Relaxed structures: In0.8125Ga0.1875As0.0625P0.9375/In0.5Al0.0625Ga0.4375As on In0.625Al0.375As(001)

Each layer is strained to the substrate's lattice, and an alloy is one quasirandom cell.

Bulk In0.8125Ga0.1875As0.0625P0.9375, strained in its (001) plane (1 As, 3 Ga, 13 In and 15 P atoms), relaxed in r2SCAN+rVV10:
32
Lattice="8.3835 0 0 0 8.3835 0 0 0 11.3662" pbc="T T T"
In 0.04 4.231 0.71
In 4.15 4.233 0.692
In 0.037 8.343 0.717
In 4.148 8.335 0.697
P 6.28 4.209 2.088
P 6.287 8.363 2.118
P 2.103 4.297 2.211
P 2.089 8.269 2.24
In 6.269 2.111 3.544
In 2.117 2.107 3.552
Ga 2.087 6.263 3.583
In 6.304 6.268 3.573
P 4.093 6.285 4.888
P 4.185 2.094 5.008
P 0.101 6.19 4.967
As 0.013 2.197 5.091
In 4.158 4.232 6.396
Ga 0.04 4.28 6.428
In 0.036 8.304 6.425
In 4.151 8.341 6.395
P 6.386 4.22 7.712
P 2.004 4.303 7.827
P 6.279 8.373 7.797
P 2.1 8.278 7.912
In 2.076 2.117 9.212
In 6.309 2.122 9.206
Ga 2.081 6.274 9.214
In 6.299 6.274 9.215
P 4.086 6.273 10.535
P 0.103 6.288 10.568
P 0.011 2.095 10.687
P 4.182 2.103 10.651

Bulk In0.5Al0.0625Ga0.4375As, strained in its (001) plane (1 Al, 16 As, 7 Ga and 8 In atoms), relaxed in r2SCAN+rVV10:
32
Lattice="8.3835 0 0 0 8.3835 0 0 0 11.6102" pbc="T T T"
In 0.038 4.231 0.668
Ga 4.152 4.229 0.67
In 0.043 8.342 0.674
In 4.152 8.345 0.679
As 6.179 4.194 2.057
As 6.291 0.003 2.175
As 2.203 4.298 2.178
As 2.097 8.273 2.298
In 2.131 2.13 3.685
In 6.245 2.137 3.679
Ga 2.135 6.247 3.686
In 6.251 6.251 3.675
As 0.104 6.179 5.078
As 8.379 2.202 5.189
As 4.089 6.287 5.193
As 4.187 2.092 5.302
Ga 0.034 4.224 6.568
Ga 4.161 4.221 6.584
In 0.032 8.349 6.581
Ga 4.155 8.351 6.601
As 6.291 4.301 7.878
As 2.097 4.194 7.98
As 6.181 8.279 7.987
As 2.199 0.005 8.09
Ga 2.133 2.135 9.395
In 6.254 2.133 9.382
Ga 2.131 6.255 9.38
Al 6.255 6.254 9.37
As 8.382 6.287 10.655
As 0.109 2.094 10.773
As 4.192 6.181 10.77
As 4.084 2.199 10.887

A superlattice of the two layers (1 Al, 26 As, 13 Ga, 34 In and 22 P atoms), relaxed in r2SCAN:
96
Lattice="8.3835 0 0 0 8.3835 0 0 0 34.4739" pbc="T T T"
In 0.036 8.333 0.739
In 0.038 4.231 0.767
In 4.154 4.243 0.766
In 4.152 8.323 0.817
P 6.286 4.208 2.147
P 6.311 8.36 2.181
P 2.098 4.304 2.263
P 2.065 8.259 2.296
In 2.111 2.106 3.59
In 6.277 2.11 3.593
Ga 2.078 6.261 3.634
In 6.31 6.265 3.625
P 4.092 6.286 4.921
P 4.183 2.093 5.036
P 0.101 6.188 5.01
As 0.017 2.198 5.128
In 4.157 4.23 6.418
In 0.036 8.306 6.449
In 4.149 8.342 6.421
Ga 0.041 4.28 6.452
P 6.389 4.219 7.722
P 2 4.303 7.84
P 6.28 8.375 7.809
P 2.097 8.28 7.926
In 2.069 2.119 9.216
In 6.318 2.124 9.207
Ga 2.073 6.274 9.214
In 6.306 6.274 9.215
P 4.086 6.265 10.506
P 4.184 2.115 10.623
P 0.102 6.297 10.575
P 0.011 2.091 10.694
In 4.151 4.236 12.031
In 4.153 8.338 11.995
In 0.038 4.233 12.066
In 0.04 8.345 12.101
P 6.273 4.213 13.428
P 6.249 8.366 13.448
P 2.109 4.301 13.545
P 2.14 8.276 13.565
In 2.153 2.11 14.874
In 6.216 2.112 14.866
Ga 2.126 6.273 14.895
In 6.262 6.276 14.899
P 0.108 6.291 16.189
As 0.001 2.09 16.319
P 4.087 6.202 16.284
P 4.175 2.193 16.402
Ga 4.15 4.235 17.661
In 0.039 4.277 17.733
In 0.046 8.297 17.744
In 4.15 8.35 17.711
As 6.162 4.231 19.071
As 2.222 4.284 19.198
As 6.281 8.36 19.207
As 2.109 8.281 19.336
In 2.132 2.132 20.707
In 6.242 2.144 20.655
Ga 2.15 6.241 20.692
In 6.237 6.25 20.716
As 0.111 6.175 22.073
As 8.367 2.203 22.178
As 4.08 6.285 22.212
As 4.2 2.091 22.296
Ga 0.034 4.222 23.552
Ga 4.163 4.214 23.574
In 0.032 8.35 23.563
Ga 4.157 8.355 23.595
As 6.292 4.299 24.852
As 2.097 4.189 24.952
As 6.183 8.277 24.967
As 2.197 0.006 25.067
In 6.255 2.134 26.347
Ga 2.132 6.25 26.34
Al 6.256 6.248 26.333
Ga 2.134 2.138 26.358
As 8.382 6.279 27.602
As 0.11 2.096 27.719
As 4.195 6.167 27.724
As 4.084 2.206 27.84
In 0.034 4.226 29.22
Ga 4.151 4.225 29.245
In 0.044 8.341 29.206
In 4.156 8.343 29.208
As 6.191 4.176 30.618
As 6.292 0.018 30.688
As 2.185 4.3 30.735
As 2.099 8.27 30.806
In 2.116 2.109 32.199
In 6.261 2.114 32.237
Ga 2.116 6.27 32.215
In 6.272 6.271 32.173
As 0.09 6.263 33.604
As 4.106 6.297 33.642
As 0.017 2.106 33.737
As 4.167 2.08 33.795
